Na2CdI4 (Cmmm)

This crystal was derived from Na2CdBr4 (Cmmm; itself a constructed crystal) by replacing Br by I.

Our DFT code relaxed the cell in r2SCAN, with our DFT code's soft PAW datasets, plane waves to 500 eV, Gaussian smearing of 0.02 eV. That geometry also served for the hybrid HSE06 (our DFT code). A copy was also relaxed with PBEsol (VASP).

Computing times, on virtual CPUs of a shared AMD EPYC server
Method | k-points | One run
r2SCAN (our DFT code) | 4×4×6 | 51 s on 1 CPU
PBEsol (VASP) | 4×4×6 | not given
r2SCAN+D4 (our DFT code) | 4×4×6 | 29 s on 1 CPU
TASK (VASP) | 4×4×6 | not given
HSE06 (our DFT code) | 2×2×4 | 52 s on 1 CPU
r2SCANh (our DFT code) | 2×2×4 | 61 s on 1 CPU
HSE06+BSE (VASP) | 5×5×8 | not given
One run is the wall time to compute the 7-atom cell from scratch, at fixed geometry with those k-points, plus any analysis of its bands, orbitals and charges, which differs between methods. The time of a method with +BSE in its name includes its semilocal bands and screening, but not the run whose gap it borrows.

Spin-orbit coupling is left out of the properties listed below, though the crystal holds I. The formation energy's elemental references include the I2 molecule.

data_Na2CdI4
_symmetry_space_group_name_H-M 'Cmmm'
_symmetry_Int_Tables_number 65
_cell_length_a 9.179
_cell_length_b 12.78
_cell_length_c 4.412
_cell_angle_alpha 90
_cell_angle_beta 90
_cell_angle_gamma 90
loop_
_atom_site_label
_atom_site_fract_x
_atom_site_fract_y
_atom_site_fract_z
Na1 0.25 0.25 0
I1 0.2714 0 0
I2 0 0.2632 0.5
Cd1 0 0.5 0.5

At 0 K, r2SCAN finds no imaginary vibration at the zone centre.

Band gap (eV): r2SCAN gives 2.92, HSE06 gives 3.43, PBEsol gives 2.43
Formation energy (eV/atom): r2SCAN gives −1.287, PBEsol gives −1.126
Volume per atom (Å³): r2SCAN gives 36.97, PBEsol gives 35.97
Mean static permittivity: r2SCAN gives 7.5, PBEsol gives 7.6
Bulk modulus (GPa): PBEsol gives 12
Long-wavelength refractive index: r2SCAN gives 1.89, PBEsol gives 1.98

In r2SCAN the valence edge is mainly I p; the conduction edge is mainly Cd s and I p. Local-orbital PBEsol+D3(BJ) in the program SIESTA disagrees on the volume per atom, giving 32.07 Å³. PBEsol+D3(BJ) in our DFT code disagrees on the volume per atom, giving 32.78 Å³. Excitons were added by the Bethe-Salpeter equation (HSE06+BSE, in VASP), on r2SCAN bands moved rigidly to the gap of HSE06. In tests, such excitons' binding energies lay 10 to 90% above those of published calculations. The ions are held still. In a polar crystal their screening weakens the real binding, at times severalfold if it is well under 1 eV. The equation's k-mesh and limited bands can put its refractive index 5% off, or 10% near the absorption edge. HSE06's gap is often 1 to 3 eV too narrow in a wide-gap crystal, and about 1 eV in a thin film, which puts the excitons too low by as much, and an index up to 15% too high. In HSE06+BSE, the lowest direct exciton's binding energy is 0.82 eV, the lowest bright exciton's energy is 2.97 eV and the mean refractive index at 589 nm is 2.18. The binding energy counts from the smallest direct gap, and that exciton is dark or weak.